Relaxed point defects in Cs16W7O29 (P1)

Each is one defect in a periodic cell, named by the atoms that it adds and removes. Nearby atoms may have rearranged, and its site needn't be the most stable one. Unless it was free, the lattice is the bulk crystal's, which may come from another functional.

One interstitial O atom (Cs16O30W7), relaxed in r2SCAN with the lattice free:
53
Lattice="-8.5515 0.0157 -0.0112 -0.0137 0.0293 -11.6405 8.5617 -13.1002 -11.5851" pbc="T T T"
O 2.722 -12.715 -21.381
O 5.559 -9.785 -20.239
Cs 5.742 -13.002 -19.951
O 2.385 -11.824 -18.635
Cs -0.171 -10.068 -18.285
Cs 3.969 -9.35 -17.624
O -1.888 -7.859 -16.91
O 6.098 -11.471 -16.767
Cs 1.462 -6.446 -16.504
O -4.158 -6.174 -16.192
W -2.398 -6.361 -16.095
W 6 -13.012 -15.882
Cs 1.43 -13.009 -15.777
O 1.282 -9.721 -15.511
O 3.937 -9.217 -14.477
O -1.886 -6.407 -14.385
O 6.853 -12.856 -14.32
Cs -1.717 -9.679 -14.16
W -6.302 -3.252 -14.134
W 2.281 -9.683 -14.029
O -4.531 -3.375 -14.041
Cs -1.546 -3.118 -14.004
O 2.241 -11.305 -13.3
O 1.514 -4.69 -13.337
O 1.636 -8.474 -12.886
Cs 4.053 -6.442 -12.863
Cs -0.35 -6.544 -11.85
Cs 0.181 -12.888 -11.61
O -3 -8.456 -11.218
O -1.947 -1.955 -11.085
O 6.291 -11.289 -10.996
O -2.894 -4.698 -10.909
W -2.195 -9.682 -10.208
W -1.985 -3.42 -10.071
O -0.502 -9.175 -9.98
O -0.335 -4.028 -9.751
Cs 2.493 -9.062 -9.708
Cs 2.733 -4.399 -9.325
O -2.777 -3.051 -8.515
O -8.362 -0.05 -8.404
W -6.589 0.005 -8.228
Cs -0.977 -6.67 -8.056
O 1.871 -6.613 -7.939
O -6.014 -1.583 -7.638
O 1.428 -7.887 -7.32
Cs -0.04 -2.959 -6.753
Cs -4.17 -3.143 -5.729
O -1.609 -5 -5.262
O -1.786 -1.21 -5.247
O 1.742 -3.244 -4.193
O -4.245 -0.383 -3.998
O -6.858 -1.791 -1.703
Cs -4.249 -0.208 -0.766
